Relaxed point defects in InCdNaBr2I2 (Pnma)

Each is one defect in a periodic cell, named by the atoms that it adds and removes. Nearby atoms may have rearranged, and its site needn't be the most stable one. Unless it was free, the lattice is the bulk crystal's, which may come from another functional.

Na in place of one Br atom (Br23Cd12I24In12Na13, charge +3, atomic moments summing to 0.7 μB), relaxed in r2SCAN:
84
Lattice="0 -12.8089 0 -13.2577 0 0 0 0 -16.5703" pbc="T T T"
I -4.96 -7.501 -16.042
I -4.958 -3.173 -16.044
I -5.079 -11.742 -15.925
Na -12.365 -9.622 -15.287
Na -12.477 -5.337 -15.311
Na -12.365 -1.05 -15.29
Br -1.177 -11.741 -15.212
Br -1.142 -7.508 -15.234
Br -1.141 -3.163 -15.235
Cd -7.774 -7.565 -15.047
Cd -7.771 -3.105 -15.044
Cd -7.911 -11.739 -14.913
Br -10.558 -7.392 -14.584
Br -10.558 -3.279 -14.584
Br -10.622 -11.74 -14.436
In -2.932 -9.613 -13.784
In -2.936 -5.335 -13.791
In -2.935 -1.06 -13.784
I -6.852 -5.336 -13.143
I -7.519 -9.59 -12.866
I -7.522 -1.082 -12.862
I -13.032 -9.576 -11.796
In -10.421 -7.503 -11.756
I -12.971 -5.336 -11.809
In -10.438 -3.183 -11.757
I -13.031 -1.098 -11.794
Na -10.199 -11.762 -11.691
Br -3.385 -11.742 -10.964
Br -3.289 -7.387 -11.033
Br -3.29 -3.287 -11.031
In -8.518 -5.331 -10.715
Cd -0.833 -11.744 -9.887
Cd -0.834 -7.481 -9.844
Cd -0.835 -3.201 -9.841
Na -4.676 -9.457 -9.601
Na -4.676 -1.216 -9.6
Br -7.139 -7.282 -9.493
Br -7.138 -3.387 -9.487
Na -4.785 -5.337 -9.413
I -11.24 -11.742 -8.641
I -11.335 -7.463 -8.499
I -11.338 -3.211 -8.5
I -1.622 -9.634 -7.971
I -1.618 -5.343 -7.951
I -1.622 -1.048 -7.97
Br -5.667 -9.704 -6.943
Br -5.664 -0.968 -6.94
Br -5.441 -5.338 -6.591
Cd -11.965 -9.601 -6.511
Na -7.624 -7.453 -6.542
Na -7.62 -3.221 -6.531
Cd -11.965 -1.073 -6.513
Cd -12.02 -5.337 -6.429
Na -7.71 -11.741 -6.339
Br -9.477 -9.577 -5.486
Br -9.469 -5.338 -5.52
Br -9.477 -1.096 -5.486
In -3.77 -11.741 -5.382
In -3.693 -7.553 -5.217
In -3.691 -3.126 -5.216
I -13.079 -11.742 -4.904
I -13.113 -7.493 -4.801
I -13.113 -3.18 -4.801
I -6.413 -11.742 -3.404
I -6.452 -7.517 -3.415
I -6.451 -3.155 -3.413
In -10.406 -11.741 -2.797
In -10.378 -7.459 -2.812
In -10.378 -3.214 -2.813
Br -3.047 -5.337 -2.602
Br -3.01 -9.621 -2.482
Br -3.01 -1.052 -2.483
Na -1.189 -11.741 -1.587
Na -1.181 -7.472 -1.612
Cd -5.588 -5.337 -1.633
Na -1.182 -3.201 -1.613
Br -12.36 -9.623 -1.543
Cd -5.548 -9.627 -1.54
Br -12.375 -5.336 -1.542
Br -12.36 -1.051 -1.545
Cd -5.546 -1.045 -1.538
I -8.405 -9.64 -0.466
I -8.402 -1.031 -0.462
I -8.347 -5.335 -0.44

Na in place of one Br atom (Br23Cd12I24In12Na13, charge -3, atomic moments summing to 0.4 μB), relaxed in r2SCAN:
84
Lattice="0 -12.8089 0 -13.2577 0 0 0 0 -16.5703" pbc="T T T"
I -4.84 -3.232 -16.156
I -4.79 -11.743 -16.139
I -4.855 -7.46 -16.145
Br -0.976 -7.403 -15.203
Na -12.173 -5.341 -15.213
Br -0.981 -3.293 -15.214
Cd -7.63 -11.748 -15.084
Br -0.915 -11.745 -15.043
Cd -7.738 -7.445 -15.025
Cd -7.73 -3.242 -15.036
Na -12.119 -9.607 -14.917
Na -12.121 -1.079 -14.943
Br -10.351 -7.407 -14.29
Br -10.349 -3.268 -14.308
Br -10.132 -11.755 -13.97
In -2.773 -5.351 -13.78
In -2.672 -9.731 -13.392
In -2.668 -0.972 -13.414
I -6.737 -9.532 -13.198
I -6.7 -1.163 -13.223
I -6.966 -5.343 -13.062
I -13.087 -1.152 -11.776
I -13.095 -9.537 -11.742
I -0.041 -5.334 -11.673
Na -8.089 -11.797 -11.634
In -9.86 -5.356 -11.159
In -9.717 -2.237 -11.173
In -9.712 -8.492 -11.131
Cd -2.657 -11.769 -11.043
Br -3.553 -7.383 -10.992
Br -3.552 -3.306 -11.004
Br -5.615 -11.756 -10.113
Cd -0.985 -7.582 -9.884
Cd -0.991 -3.069 -9.881
Na -5.434 -5.34 -9.759
Br -7.364 -7.464 -9.414
Br -7.367 -3.223 -9.423
Na -5.062 -9.177 -9.294
Na -5.053 -1.523 -9.285
I -9.562 -11.655 -9.181
I -11.529 -7.582 -8.4
I -11.527 -3.011 -8.418
I -1.992 -9.659 -8.068
I -1.994 -0.961 -8.112
I -1.702 -5.323 -7.882
Cd -11.847 -0.191 -7.348
Cd -12.113 -10.317 -7.035
Br -5.542 -5.337 -6.76
Na -7.826 -11.724 -6.589
Br -5.727 -9.623 -6.578
Na -7.804 -7.503 -6.555
Na -7.812 -3.166 -6.564
Br -5.734 -1.052 -6.579
Cd -12.318 -5.365 -6.283
Br -9.642 -5.332 -5.564
Br -9.668 -9.642 -5.466
Br -9.663 -1.002 -5.523
In -3.538 -11.763 -5.375
In -3.645 -7.521 -5.416
In -3.645 -3.156 -5.431
I -13.187 -7.633 -4.719
I -13.196 -3.117 -4.72
I -0.189 -11.763 -4.367
I -6.433 -7.456 -3.469
I -6.426 -3.227 -3.471
I -6.407 -11.743 -3.41
In -10.595 -11.76 -3.056
In -10.495 -3.101 -2.96
In -10.471 -7.588 -2.925
Br -2.924 -5.358 -2.635
Br -2.971 -9.576 -2.55
Br -2.965 -1.111 -2.544
Cd -5.514 -9.597 -1.623
Na -1.079 -7.472 -1.589
Cd -5.463 -5.345 -1.64
Na -1.081 -3.25 -1.604
Cd -5.51 -1.086 -1.624
Br -12.256 -5.353 -1.49
Na -1.111 -11.745 -1.411
Br -12.288 -1.131 -1.251
Br -12.271 -9.567 -1.236
I -8.339 -9.616 -0.475
I -8.34 -5.344 -0.503
I -8.334 -1.067 -0.485

Na in place of one I atom (Br24Cd12I23In12Na13, charge +2), relaxed in r2SCAN:
84
Lattice="0 -12.8089 0 -13.2577 0 0 0 0 -16.5703" pbc="T T T"
I -4.879 -11.756 -16.239
I -4.857 -7.477 -16.204
I -4.866 -3.205 -16.207
Br -0.955 -11.744 -15.132
Br -0.937 -7.497 -15.096
Br -0.939 -3.175 -15.096
Cd -7.699 -11.743 -14.954
Na -12.095 -9.632 -15.005
Na -12.09 -1.045 -15.009
Cd -7.681 -7.47 -14.93
Na -12.113 -5.336 -14.904
Cd -7.687 -3.208 -14.93
Br -10.242 -11.742 -13.921
Br -10.244 -7.518 -13.891
Br -10.247 -3.159 -13.892
In -2.836 -9.579 -13.786
In -2.836 -1.096 -13.784
In -2.876 -5.339 -13.678
I -6.754 -9.609 -13.106
I -6.763 -5.339 -13.118
I -6.755 -1.068 -13.108
I -0.143 -5.332 -11.783
I -0.12 -9.675 -11.676
I -0.115 -0.994 -11.68
In -9.456 -9.467 -11.408
In -9.448 -1.206 -11.398
In -9.478 -5.335 -11.142
Br -3.923 -11.743 -10.974
Br -3.632 -7.496 -10.928
Br -3.635 -3.181 -10.929
Cd -1.454 -11.74 -10.143
Cd -1.109 -7.438 -9.954
Cd -1.113 -3.231 -9.95
Na -5.545 -9.544 -9.803
Br -7.617 -7.441 -9.784
Na -5.442 -5.338 -9.832
Br -7.616 -3.234 -9.779
Na -5.539 -1.137 -9.801
Br -7.652 -11.746 -9.628
I -11.596 -7.465 -8.68
I -11.593 -3.206 -8.682
Na -10.121 -11.741 -8.404
I -1.646 -9.704 -7.945
I -1.764 -5.342 -7.895
I -1.652 -0.965 -7.939
Br -5.595 -9.507 -6.892
Na -7.836 -7.449 -6.865
Br -5.723 -5.342 -6.906
Na -7.827 -3.227 -6.859
Br -5.59 -1.168 -6.887
Na -7.345 -11.744 -6.6
Cd -12.177 -5.336 -6.649
Cd -12.368 -9.35 -6.443
Cd -12.368 -1.32 -6.444
Br -9.706 -9.811 -6.316
Br -9.704 -0.863 -6.319
Br -9.662 -5.333 -5.657
In -3.827 -7.409 -5.439
In -3.826 -3.279 -5.435
In -3.67 -11.749 -5.275
I -13.003 -11.739 -4.879
I -13.174 -7.368 -4.659
I -13.177 -3.305 -4.659
I -6.522 -11.747 -3.483
I -6.515 -7.474 -3.481
I -6.515 -3.204 -3.475
Br -2.979 -9.633 -2.686
Br -2.986 -1.049 -2.689
In -10.468 -11.741 -2.597
In -10.447 -7.412 -2.635
Br -2.966 -5.34 -2.603
In -10.451 -3.265 -2.64
Cd -5.524 -9.592 -1.678
Cd -5.52 -5.342 -1.674
Cd -5.529 -1.093 -1.679
Na -1.262 -11.746 -1.461
Br -12.339 -9.627 -1.375
Na -1.293 -7.496 -1.417
Na -1.296 -3.182 -1.419
Br -12.342 -1.047 -1.377
Br -12.313 -5.336 -1.289
I -8.379 -9.6 -0.368
I -8.374 -5.341 -0.365
I -8.381 -1.079 -0.369

Na in place of one I atom (Br24Cd12I23In12Na13, charge -2), relaxed in r2SCAN:
84
Lattice="0 -12.8089 0 -13.2577 0 0 0 0 -16.5703" pbc="T T T"
I -4.898 -11.772 -16.066
I -4.911 -7.519 -16.051
I -4.927 -3.207 -16.076
Br -0.918 -11.751 -15.213
Br -1.008 -7.569 -15.222
Br -1.075 -3.237 -15.202
Na -12.071 -9.608 -15.072
Na -12.241 -5.387 -15.063
Na -12.162 -1.117 -15.048
Cd -7.742 -7.491 -14.873
Cd -7.75 -3.241 -14.885
Cd -7.793 -11.76 -14.805
Br -10.384 -3.287 -14.095
Br -10.337 -7.412 -13.984
Br -10.366 -11.782 -13.795
In -2.942 -5.398 -13.769
In -2.828 -1.035 -13.664
In -2.739 -9.714 -13.642
I -6.756 -9.662 -12.996
I -6.878 -5.363 -13.009
I -6.769 -1.095 -12.976
I -0.121 -5.406 -11.856
I -0.122 -1.248 -11.896
I -0.012 -9.624 -11.783
In -10.127 -5.076 -11.239
Br -3.58 -3.365 -11.189
Br -3.505 -7.462 -11.117
In -9.284 -9.027 -11.049
In -9.271 -1.737 -11.034
Na -11.329 -11.856 -10.93
Br -3.492 -11.866 -10.747
Cd -0.975 -7.631 -9.888
Cd -1.096 -3.254 -9.907
Na -5.323 -5.412 -9.794
Br -8.723 -11.828 -9.674
Na -4.768 -9.508 -9.479
Br -7.215 -7.66 -9.54
Br -7.321 -3.208 -9.51
Na -5.015 -1.305 -9.538
Cd -0.927 -12.155 -9.316
I -11.304 -7.187 -8.767
I -11.638 -3.125 -8.679
I -1.727 -5.475 -7.985
I -1.925 -9.494 -7.859
I -2.36 -1.591 -7.825
Cd -12.044 -12.003 -7.585
Na -7.999 -11.562 -6.762
Br -5.53 -5.332 -6.817
Br -5.98 -0.807 -6.817
Br -5.646 -9.633 -6.712
Cd -11.502 -9.517 -6.747
Na -7.934 -2.922 -6.655
Na -7.622 -7.328 -6.641
Cd -12.119 -5.19 -6.553
Br -10.001 -0.737 -6.095
Br -9.506 -5.188 -5.681
In -3.626 -7.557 -5.451
In -3.812 -11.879 -5.399
Br -9.15 -9.341 -5.197
In -3.588 -3.378 -5.149
I -12.929 -7.506 -4.882
I -0.266 -11.938 -4.747
I -13.23 -3.249 -4.747
In -10.711 -11.962 -3.401
I -6.532 -11.735 -3.358
I -6.402 -7.453 -3.375
I -6.541 -3.186 -3.407
In -10.628 -3.217 -2.904
In -10.348 -7.532 -2.805
Br -2.979 -9.628 -2.547
Br -2.972 -5.361 -2.467
Br -3.04 -1.135 -2.502
Na -1.107 -11.765 -1.624
Cd -5.521 -9.636 -1.559
Na -1.081 -7.534 -1.618
Cd -5.556 -5.33 -1.562
Na -1.152 -3.235 -1.563
Cd -5.6 -1.061 -1.572
Br -12.258 -9.604 -1.448
Br -12.31 -5.338 -1.366
Br -12.348 -1.16 -1.357
I -8.383 -5.354 -0.36
I -8.433 -9.638 -0.271
I -8.436 -1.059 -0.255

Na in place of one I atom (Br24Cd12I23In12Na13, charge -4), relaxed in r2SCAN:
84
Lattice="0 -12.8089 0 -13.2577 0 0 0 0 -16.5703" pbc="T T T"
I -4.93 -7.419 -16.133
I -4.956 -3.174 -16.06
I -4.955 -11.732 -16.046
Br -1.142 -11.822 -15.195
Br -1.195 -7.479 -15.195
Br -1.195 -3.278 -15.243
Na -12.412 -5.387 -15.054
Na -12.389 -1.173 -15.055
Na -12.428 -9.582 -15.024
Cd -7.882 -7.398 -15.044
Cd -7.849 -11.674 -14.919
Cd -7.858 -3.119 -14.939
Br -10.531 -7.457 -14.456
Br -10.553 -11.742 -14.357
Br -10.529 -3.318 -14.303
In -2.961 -5.423 -13.683
In -2.964 -1.044 -13.553
In -3.111 -9.758 -13.364
I -6.964 -9.449 -13.222
I -7 -5.268 -13.102
I -7.189 -0.997 -13.016
I -0.158 -9.626 -11.877
I -0.144 -1.269 -11.915
I -0.168 -5.464 -11.732
Na -11.165 -11.754 -11.617
In -9.943 -4.701 -11.472
Br -4.164 -11.747 -11.12
In -9.677 -7.928 -11.127
Br -3.573 -7.488 -11.019
Br -3.601 -3.349 -11.023
In -9.672 -1.907 -10.465
Br -8.879 -10.725 -10.32
Cd -1.024 -3.259 -9.873
Cd -0.969 -7.715 -9.778
Na -5.176 -9.506 -9.593
Na -5.278 -5.335 -9.604
Na -4.914 -1.217 -9.527
Br -7.26 -7.37 -9.424
Br -7.247 -3.115 -9.374
Cd -12.99 -11.943 -8.944
Cd -10.139 -12.657 -8.599
I -11.625 -3.524 -8.511
I -11.573 -7.781 -8.38
I -2.089 -9.733 -7.991
I -2.011 -1.267 -7.992
I -1.87 -5.509 -7.913
Br -5.777 -9.744 -6.764
Br -5.703 -0.91 -6.75
Br -5.56 -5.295 -6.662
Cd -11.058 -11.026 -6.647
Na -7.707 -7.475 -6.561
Na -7.72 -3.14 -6.495
Cd -12.215 -5.511 -6.351
Na -7.846 -11.778 -6.189
Br -9.543 -5.374 -5.566
In -3.597 -11.75 -5.513
In -3.524 -7.607 -5.463
In -3.494 -3.183 -5.382
Br -9.442 -1.199 -5.093
Br -9.367 -9.444 -5.007
I -13.192 -11.759 -4.708
I -13.222 -7.585 -4.657
I -13.182 -3.275 -4.736
I -6.317 -11.739 -3.376
I -6.39 -7.451 -3.446
I -6.378 -3.16 -3.414
In -10.436 -3.213 -3.011
In -10.542 -11.839 -2.863
In -10.523 -7.444 -2.766
Br -2.972 -5.322 -2.601
Br -2.956 -9.596 -2.517
Br -2.932 -1.087 -2.508
Na -1.078 -11.746 -1.611
Cd -5.524 -9.563 -1.565
Na -1.15 -7.449 -1.56
Cd -5.519 -5.313 -1.614
Na -1.091 -3.252 -1.63
Cd -5.492 -1.058 -1.529
Br -12.352 -9.582 -1.3
Br -12.404 -5.369 -1.295
Br -12.338 -1.132 -1.344
I -8.386 -9.611 -0.508
I -8.37 -5.282 -0.468
I -8.397 -1.038 -0.44

Na in place of one I atom (Br24Cd12I23In12Na13, charge +1, atomic moments summing to 0.5 μB), relaxed in r2SCAN:
84
Lattice="0 -12.8089 0 -13.2577 0 0 0 0 -16.5703" pbc="T T T"
I -4.885 -11.75 -16.193
I -4.873 -7.472 -16.189
I -4.871 -3.213 -16.199
Br -0.957 -11.745 -15.165
Br -0.944 -7.489 -15.155
Na -12.096 -9.625 -15.053
Br -0.94 -3.174 -15.132
Na -12.117 -5.339 -14.992
Na -12.095 -1.047 -15.039
Cd -7.731 -11.742 -14.947
Cd -7.716 -7.472 -14.931
Cd -7.721 -3.215 -14.939
Br -10.272 -11.741 -13.921
Br -10.273 -7.502 -13.896
Br -10.283 -3.171 -13.921
In -2.836 -9.562 -13.799
In -2.85 -1.096 -13.798
In -2.877 -5.333 -13.671
I -6.778 -9.613 -13.096
I -6.776 -5.34 -13.119
I -6.784 -1.068 -13.097
I -0.151 -5.287 -11.805
I -0.136 -9.657 -11.726
I -0.171 -0.956 -11.668
In -9.491 -9.477 -11.344
In -9.502 -1.204 -11.341
In -9.517 -5.339 -11.121
Br -3.967 -11.76 -11.03
Br -3.634 -7.442 -11.013
Br -3.654 -3.165 -10.919
Cd -1.5 -11.673 -10.095
Cd -1.093 -7.44 -9.969
Cd -1.112 -3.192 -9.942
Na -5.5 -9.53 -9.795
Br -7.601 -7.445 -9.755
Na -5.446 -5.334 -9.847
Na -5.572 -1.118 -9.798
Br -7.625 -3.225 -9.74
Br -7.769 -11.732 -9.523
I -11.507 -7.384 -8.79
I -11.594 -3.114 -8.63
Na -10.126 -11.55 -8.036
I -1.881 -9.617 -8.037
I -1.759 -5.319 -7.926
I -1.702 -0.953 -7.916
Br -5.579 -9.48 -6.881
Br -5.705 -5.33 -6.91
Br -5.621 -1.161 -6.882
Cd -12.259 -9.697 -6.753
Na -7.812 -7.471 -6.798
Na -7.825 -3.194 -6.819
Cd -12.13 -5.418 -6.694
Na -7.316 -11.693 -6.492
Cd -12.427 -1.286 -6.362
Br -9.749 -0.852 -6.081
Br -9.448 -9.713 -5.836
Br -9.615 -5.317 -5.668
In -3.785 -7.396 -5.466
In -3.821 -3.264 -5.457
In -3.594 -11.728 -5.23
I -13.089 -7.571 -4.871
I -13.188 -11.845 -4.704
I -13.182 -3.42 -4.687
I -6.481 -7.476 -3.473
I -6.493 -3.206 -3.475
I -6.488 -11.753 -3.433
In -10.43 -7.497 -2.882
In -10.481 -11.738 -2.826
Br -2.971 -9.64 -2.664
In -10.446 -3.272 -2.698
Br -2.982 -1.063 -2.656
Br -2.956 -5.342 -2.592
Cd -5.516 -5.348 -1.67
Cd -5.516 -9.59 -1.641
Cd -5.522 -1.1 -1.643
Na -1.188 -11.768 -1.504
Na -1.198 -7.49 -1.525
Na -1.221 -3.204 -1.464
Br -12.309 -9.629 -1.422
Br -12.281 -5.377 -1.37
Br -12.299 -1.103 -1.382
I -8.382 -9.602 -0.377
I -8.376 -5.353 -0.378
I -8.372 -1.072 -0.378

Na in place of one I atom (Br24Cd12I23In12Na13, charge -1, atomic moments summing to 0.5 μB), relaxed in r2SCAN:
84
Lattice="0 -12.8089 0 -13.2577 0 0 0 0 -16.5703" pbc="T T T"
I -4.907 -11.768 -16.106
I -4.914 -7.508 -16.102
I -4.907 -3.22 -16.111
Br -0.964 -11.767 -15.188
Br -1.029 -7.558 -15.197
Br -1.069 -3.25 -15.194
Na -12.131 -9.608 -15.103
Na -12.262 -5.369 -15.092
Na -12.178 -1.17 -15.049
Cd -7.737 -11.775 -14.866
Cd -7.714 -7.498 -14.906
Cd -7.722 -3.238 -14.89
Br -10.352 -7.398 -14.086
Br -10.376 -11.782 -14.028
Br -10.341 -3.342 -13.97
In -2.913 -5.408 -13.748
In -2.842 -1.059 -13.661
In -2.795 -9.737 -13.608
I -6.836 -9.655 -13.009
I -6.862 -5.376 -13.022
I -6.808 -1.084 -13.006
I -0.111 -1.2 -11.853
I -0.043 -9.622 -11.76
I -0.098 -5.422 -11.825
In -10.038 -5.435 -11.483
Na -11.202 -11.83 -11.344
Br -3.509 -3.348 -11.096
In -9.319 -8.834 -10.974
Br -3.487 -7.459 -11.048
In -9.304 -1.774 -10.955
Br -3.427 -11.793 -10.76
Cd -1.01 -3.24 -9.861
Cd -0.967 -7.564 -9.845
Na -5.286 -5.385 -9.749
Br -8.967 -11.6 -9.544
Na -4.817 -9.501 -9.48
Br -7.211 -7.608 -9.489
Br -7.258 -3.139 -9.539
Na -4.822 -1.277 -9.477
Cd -0.769 -11.929 -9.396
I -11.531 -3.253 -8.708
I -11.439 -7.428 -8.568
Cd -11.619 -12.109 -7.922
I -1.768 -5.419 -7.935
I -1.898 -9.539 -7.84
I -2.036 -1.348 -7.832
Br -5.614 -5.305 -6.776
Br -5.81 -0.927 -6.754
Br -5.684 -9.661 -6.718
Na -7.822 -3.082 -6.657
Na -7.834 -11.619 -6.615
Na -7.716 -7.42 -6.6
Cd -12.14 -5.202 -6.517
Cd -12.099 -9.702 -6.449
Br -9.933 -0.717 -6.167
Br -9.542 -5.258 -5.617
In -3.73 -11.778 -5.308
Br -9.486 -9.494 -5.338
In -3.725 -7.463 -5.335
In -3.705 -3.183 -5.294
I -13.084 -7.464 -4.775
I -13.213 -3.191 -4.753
I -0.132 -11.791 -4.664
I -6.527 -11.749 -3.388
I -6.487 -7.472 -3.414
I -6.534 -3.196 -3.422
In -10.59 -11.994 -3.237
In -10.638 -3.217 -2.883
In -10.376 -7.534 -2.816
Br -3.028 -9.611 -2.571
Br -3.024 -5.379 -2.569
Br -3.04 -1.093 -2.559
Na -1.131 -11.74 -1.598
Cd -5.572 -9.632 -1.577
Na -1.129 -7.523 -1.566
Cd -5.577 -5.338 -1.596
Na -1.187 -3.252 -1.607
Cd -5.597 -1.079 -1.587
Br -12.256 -9.61 -1.433
Br -12.329 -5.34 -1.38
Br -12.388 -1.16 -1.351
I -8.373 -5.349 -0.353
I -8.404 -9.638 -0.316
I -8.43 -1.102 -0.279

Na in place of one I atom (Br24Cd12I23In12Na13, charge -3, atomic moments summing to 0.5 μB), relaxed in r2SCAN:
84
Lattice="0 -12.8089 0 -13.2577 0 0 0 0 -16.5703" pbc="T T T"
I -4.942 -11.755 -16.038
I -4.986 -7.478 -16.035
I -4.987 -3.181 -16.033
Br -1.105 -7.395 -15.193
Na -12.293 -5.341 -15.17
Br -1.065 -3.239 -15.24
Br -1.097 -11.756 -15.093
Cd -7.823 -11.741 -14.994
Na -12.354 -9.604 -14.954
Na -12.305 -1.06 -15.018
Cd -7.874 -7.464 -14.948
Cd -7.878 -3.197 -14.943
Br -10.515 -3.242 -14.295
Br -10.502 -7.45 -14.248
Br -10.432 -11.731 -14.039
In -2.867 -5.292 -13.76
In -3.043 -9.656 -13.42
In -2.961 -0.983 -13.356
I -6.995 -9.6 -13.064
I -7.085 -5.323 -13.028
I -7.081 -1.059 -13.003
I -0.183 -9.576 -11.715
I -0.182 -5.293 -11.704
I -0.028 -0.982 -11.572
Na -9.089 -11.537 -11.521
Br -3.772 -11.729 -11.234
In -9.98 -5.205 -11.245
Br -3.717 -7.376 -11.042
In -9.867 -8.264 -10.941
Br -3.668 -3.181 -10.927
In -9.709 -2.251 -10.905
Cd -1.184 -7.514 -9.84
Cd -1.11 -3.102 -9.787
Na -5.42 -5.308 -9.64
Na -5.237 -0.984 -9.56
Na -5.265 -9.553 -9.527
Br -7.264 -11.672 -9.382
Br -7.42 -7.45 -9.44
Br -7.368 -3.132 -9.377
Cd -0.279 -11.626 -9.288
Cd -10.205 -0.268 -8.788
I -11.638 -3.425 -8.454
I -11.774 -7.634 -8.395
I -2.292 -9.525 -8.002
I -1.948 -5.326 -7.903
I -1.974 -1.015 -7.934
Cd -11.666 -11.03 -7.355
Br -5.71 -5.353 -6.68
Na -7.862 -7.525 -6.603
Br -5.567 -1.098 -6.603
Na -7.604 -11.806 -6.488
Br -5.736 -9.566 -6.536
Na -7.76 -3.204 -6.503
Cd -12.325 -5.409 -6.312
Br -9.674 -9.826 -5.876
Br -9.521 -1.058 -5.7
Br -9.655 -5.401 -5.496
In -3.522 -11.723 -5.389
In -3.715 -7.489 -5.402
In -3.648 -3.231 -5.368
I -13.189 -11.702 -4.878
I -0.044 -7.551 -4.679
I -13.239 -3.171 -4.721
I -6.428 -11.756 -3.357
I -6.491 -7.472 -3.372
I -6.45 -3.204 -3.373
In -10.559 -11.805 -3.197
In -10.51 -3.071 -3.105
In -10.628 -7.604 -2.913
Br -3.003 -9.619 -2.488
Br -2.978 -1.071 -2.526
Br -3.017 -5.336 -2.425
Cd -5.561 -9.6 -1.553
Na -1.133 -7.464 -1.565
Na -1.075 -3.243 -1.621
Na -1.132 -11.743 -1.514
Br -12.235 -5.38 -1.453
Cd -5.578 -5.346 -1.53
Cd -5.528 -1.076 -1.548
Br -12.338 -1.036 -1.381
Br -12.362 -9.625 -1.295
I -8.43 -9.621 -0.416
I -8.417 -5.337 -0.436
I -8.428 -1.06 -0.413

Na in place of one Cd atom (Br24Cd11I24In12Na13, charge -1), loosely relaxed in r2SCAN:
84
Lattice="0 -12.8089 0 -13.2577 0 0 0 0 -16.5703" pbc="T T T"
I -4.825 -11.742 -16.269
I -4.836 -7.462 -16.217
I -4.828 -3.22 -16.219
Br -0.955 -11.741 -15.15
Br -0.935 -7.476 -15.146
Br -0.935 -3.198 -15.148
Na -12.068 -9.651 -15.001
Na -12.068 -5.338 -15.042
Na -12.069 -1.024 -15.003
Na -7.803 -11.743 -14.894
Cd -7.719 -7.523 -14.901
Cd -7.721 -3.159 -14.907
Br -10.288 -7.486 -13.94
Br -10.291 -3.191 -13.939
Br -10.383 -11.746 -13.744
In -2.875 -9.615 -13.731
In -2.828 -5.335 -13.731
In -2.875 -1.059 -13.735
I -6.714 -9.549 -13.052
I -6.767 -5.342 -13.12
I -6.716 -1.133 -13.054
I -0.153 -9.598 -11.733
I -0.128 -5.337 -11.749
I -0.151 -1.078 -11.735
In -9.437 -9.635 -11.272
In -9.443 -1.043 -11.29
In -9.413 -5.338 -11.098
Br -3.66 -11.743 -10.941
Br -3.648 -7.457 -10.931
Br -3.648 -3.22 -10.931
Cd -1.121 -11.742 -9.935
Na -5.505 -9.583 -9.865
Cd -1.113 -7.47 -9.931
Cd -1.113 -3.205 -9.931
Na -5.507 -1.095 -9.866
Na -5.461 -5.339 -9.803
Br -7.583 -11.744 -9.713
Br -7.585 -7.421 -9.65
Br -7.582 -3.26 -9.652
I -11.513 -11.741 -8.664
I -11.52 -7.475 -8.66
I -11.515 -3.198 -8.666
I -1.748 -9.61 -7.903
I -1.749 -5.34 -7.905
I -1.75 -1.063 -7.903
Br -5.684 -9.605 -6.892
Br -5.659 -5.338 -6.861
Br -5.683 -1.069 -6.893
Na -7.811 -11.741 -6.776
Na -7.802 -3.21 -6.75
Na -7.803 -7.464 -6.747
Cd -12.141 -9.609 -6.631
Cd -12.143 -5.337 -6.633
Cd -12.141 -1.065 -6.631
Br -9.6 -9.607 -5.621
Br -9.596 -5.336 -5.64
Br -9.599 -1.067 -5.619
In -3.816 -11.74 -5.435
In -3.783 -7.475 -5.436
In -3.783 -3.197 -5.437
I -13.113 -11.739 -4.808
I -13.12 -7.475 -4.816
I -13.123 -3.202 -4.815
I -6.502 -11.742 -3.503
I -6.453 -7.458 -3.498
I -6.452 -3.219 -3.501
In -10.417 -11.744 -2.794
In -10.398 -7.468 -2.81
In -10.392 -3.212 -2.817
Br -2.99 -9.588 -2.7
Br -2.962 -5.339 -2.677
Br -2.99 -1.087 -2.702
Cd -5.511 -5.34 -1.65
Cd -5.545 -9.622 -1.635
Cd -5.545 -1.057 -1.636
Na -1.241 -11.742 -1.511
Na -1.186 -7.473 -1.516
Na -1.187 -3.202 -1.518
Br -12.317 -9.613 -1.396
Br -12.316 -5.338 -1.395
Br -12.316 -1.061 -1.397
I -8.353 -9.543 -0.426
I -8.341 -5.342 -0.37
I -8.358 -1.132 -0.433
